Relaxed crystal structures

Y6Rh5Cu (Cmmm), relaxed in r2SCAN:
{"group": "Cmmm", "cell": {"a": 4.836, "b": 14.547, "c": 6.852}, "sites": [["Y", "4k", 0, 0, 0.2464], ["Y", "8n", 0, 0.3323, 0.2487], ["Rh", "2b", 0.5, 0, 0], ["Rh", "4i", 0, 0.1676, 0], ["Rh", "4j", 0, 0.1657, 0.5], ["Cu", "2c", 0.5, 0, 0.5]]}

Y2CuTe4 (Fd-3m), relaxed in r2SCAN:
{"group": "Fd-3m", "origin": 2, "cell": {"a": 12.176}, "sites": [["Cu", "8a", 0.125, 0.125, 0.125], ["Y", "16d", 0.5, 0.5, 0.5], ["Te", "32e", 0.2481, 0.2481, 0.2481]]}

Y3CuTe5 (Cmcm), relaxed in r2SCAN:
{"group": "Cmcm", "cell": {"a": 4.334, "b": 14.43, "c": 18.932}, "sites": [["Y", "4a", 0, 0, 0], ["Y", "8f", 0, 0.2796, 0.1102], ["Cu", "4c", 0, 0.7904, 0.25], ["Te", "4c", 0, 0.1856, 0.25], ["Te", "8f", 0, 0.9155, 0.1465], ["Te", "8f", 0, 0.6394, 0.0472]]}

Y3CuTe5 (Pbam), relaxed in r2SCAN:
{"group": "Pbam", "cell": {"a": 14.447, "b": 19.244, "c": 4.417}, "sites": [["Y", "2a", 0, 0, 0], ["Y", "2d", 0, 0.5, 0.5], ["Y", "4g", 0.4776, 0.2037, 0], ["Y", "4h", 0.2225, 0.1128, 0.5], ["Cu", "4h", 0.7677, 0.1402, 0.5], ["Te", "4h", 0.8605, 0.0322, 0.5], ["Te", "4g", 0.3679, 0.0586, 0], ["Te", "4h", 0.5957, 0.1397, 0.5], ["Te", "4g", 0.0856, 0.1527, 0], ["Te", "4h", 0.8423, 0.2565, 0.5]]}

Y3CuTe5 (Cm), relaxed in r2SCAN:
{"group": "Cm", "cell": {"a": 14.635, "b": 4.343, "c": 10.864, "beta": 121.03}, "sites": [["Y", "2a", 0.8, 0, 0.2], ["Y", "2a", 0.227, 0, 0.8056], ["Y", "2a", 0.616, 0, 0.41], ["Cu", "2a", 0.0079, 0, 0.7479], ["Te", "2a", 0.6107, 0, 0.8874], ["Te", "2a", 0.8179, 0, 0.7042], ["Te", "2a", 0.4059, 0, 0.1172], ["Te", "2a", 0.2033, 0, 0.2977], ["Te", "2a", 0.0137, 0, 0.5041]]}

Y3CuTe5 (Cm), relaxed in r2SCAN:
{"group": "Cm", "cell": {"a": 7.552, "b": 13.083, "c": 17.579, "beta": 90.03}, "sites": [["Te", "2a", 0, 0, 0], ["Te", "4b", -0.0002, 0.3332, 0.0015], ["Y", "2a", 0.6678, 0, 0.0969], ["Y", "4b", 0.6661, 0.3339, 0.0971], ["Te", "2a", 0.3329, 0, 0.2026], ["Te", "4b", 0.3335, 0.3339, 0.2026], ["Y", "2a", 0.0007, 0, 0.2932], ["Te", "2a", 0.6684, 0, 0.4058], ["Te", "4b", 0.6649, 0.3346, 0.4061], ["Y", "2a", 0.3347, 0, 0.5038], ["Y", "4b", 0.332, 0.3333, 0.5036], ["Te", "2a", 0.0048, 0, 0.609], ["Te", "4b", -0.0024, 0.331, 0.6089], ["Y", "4b", 0.6661, 0.3337, 0.7232], ["Te", "2a", 0.3453, 0, 0.8117], ["Te", "4b", 0.3271, 0.3389, 0.8117], ["Cu", "2a", 0.0196, 0, 0.8528], ["Cu", "4b", -0.0101, 0.3235, 0.8535]]}
